Relaxed crystal structures

Cs2Co2O5 (R-3m), relaxed in r2SCAN+rVV10:
{"group": "R-3m", "cell": {"a": 5.73, "c": 21.706}, "sites": [["Cs", "6c", 0, 0, 0.0934], ["Co", "6c", 0, 0, 0.3045], ["O", "6c", 0, 0, 0.2259], ["O", "9e", 0.5, 0, 0]]}

Cs3CoFeO5 (R3m), relaxed in r2SCAN+rVV10:
{"group": "R3m", "cell": {"a": 5.784, "c": 20.903}, "sites": [["Cs", "3a", 0, 0, 0.089], ["Cs", "3a", 0, 0, 0.9213], ["Cs", "3a", 0, 0, 0.5049], ["Co", "3a", 0, 0, 0.3062], ["Fe", "3a", 0, 0, 0.7045], ["O", "3a", 0, 0, 0.2221], ["O", "3a", 0, 0, 0.7896], ["O", "9b", 0.4992, 0.5008, 0.0046]]}

Cs3CoFeO5 (P3m1), relaxed in r2SCAN+rVV10:
{"group": "P3m1", "cell": {"a": 5.816, "c": 8.086}, "sites": [["Cs", "1a", 0, 0, 0], ["Cs", "1b", "1/3", "2/3", 0.3241], ["Cs", "1c", "2/3", "1/3", 0.759], ["Co", "1a", 0, 0, 0.5659], ["Fe", "1b", "1/3", "2/3", 0.7432], ["O", "1a", 0, 0, 0.3513], ["O", "1b", "1/3", "2/3", 0.962], ["O", "3d", 0.165, 0.835, 0.6549]]}

Cs4Co2Fe2O9 (C2), relaxed in r2SCAN+rVV10:
{"group": "C2", "cell": {"a": 9.909, "b": 5.826, "c": 12.107, "beta": 89.58}, "sites": [["Fe", "4c", 0.9916, 0, 0.8509], ["Co", "4c", 0.6584, -0.0017, 0.7546], ["Cs", "4c", 0.3254, 0.0149, 0.6215], ["Cs", "4c", 0.6693, -0.0095, 0.0603], ["O", "2a", 0, 0.0591, 0], ["O", "4c", 0.6746, 0.0456, 0.615], ["O", "4c", 0.8173, 0.9316, 0.8194], ["O", "4c", 0.046, 0.2612, 0.782], ["O", "4c", 0.0958, 0.7484, 0.827]]}

Cs5Co2Fe2O9 (P1), relaxed in r2SCAN+rVV10:
{"group": "P1", "cell": {"a": 5.798, "b": 5.847, "c": 11.591, "alpha": 90.22, "beta": 88.92, "gamma": 120.24}, "sites": [["Fe", "1a", 0.98, 0.99, 0.847], ["Co", "1a", 0.31, 0.6594, 0.7382], ["Co", "1a", -0.0068, -0.0077, 0.1555], ["Fe", "1a", 0.6617, 0.329, 0.2596], ["Cs", "1a", 0.6479, 0.3256, 0.6438], ["Cs", "1a", 0.3282, 0.6584, 0.0494], ["Cs", "1a", 0.3185, 0.6631, 0.3551], ["Cs", "1a", 0.6536, 0.3252, 0.948], ["Cs", "1a", -0.0179, -0.0078, 0.4992], ["O", "1a", -0.0376, 0.0557, 0.0022], ["O", "1a", 0.2984, 0.7392, 0.5941], ["O", "1a", 0.6456, 0.7732, 0.793], ["O", "1a", 0.1233, 0.3037, 0.7677], ["O", "1a", 0.1774, 0.8277, 0.8322], ["O", "1a", 0.6318, 0.3967, 0.4068], ["O", "1a", 0.3402, 0.1227, 0.1888], ["O", "1a", 0.8483, 0.1489, 0.2424], ["O", "1a", 0.8324, 0.6362, 0.173]]}

Cs2CoFeS4 (Imm2), relaxed in r2SCAN+rVV10:
{"group": "Imm2", "cell": {"a": 7.063, "b": 11.664, "c": 5.42}, "sites": [["Co", "2a", 0, 0, 0.25], ["Fe", "2a", 0, 0, 0.7539], ["S", "4c", 0.2468, 0, 0.005], ["S", "4d", 0, 0.1492, 0.4999], ["Cs", "4d", 0, 0.3301, -0.0002]]}

Cs3CoFeO5 (Pc), relaxed in r2SCAN+rVV10:
{"group": "Pc", "cell": {"a": 7.897, "b": 5.567, "c": 10.249, "beta": 119.15}, "sites": [["Cs", "2a", 0, 0.7372, 0], ["Cs", "2a", 0.5148, 0.742, 0.1606], ["Cs", "2a", 0.7585, 0.7682, 0.5825], ["Co", "2a", 0.1685, 0.7586, 0.3802], ["Fe", "2a", 0.3475, 0.7414, 0.7804], ["O", "2a", 0.9232, 0.6807, 0.2716], ["O", "2a", 0.5961, 0.8222, 0.8617], ["O", "2a", 0.2369, 0.7451, 0.5755], ["O", "2a", 0.2048, 0.0597, 0.3334], ["O", "2a", 0.3246, 0.5623, 0.3435]]}
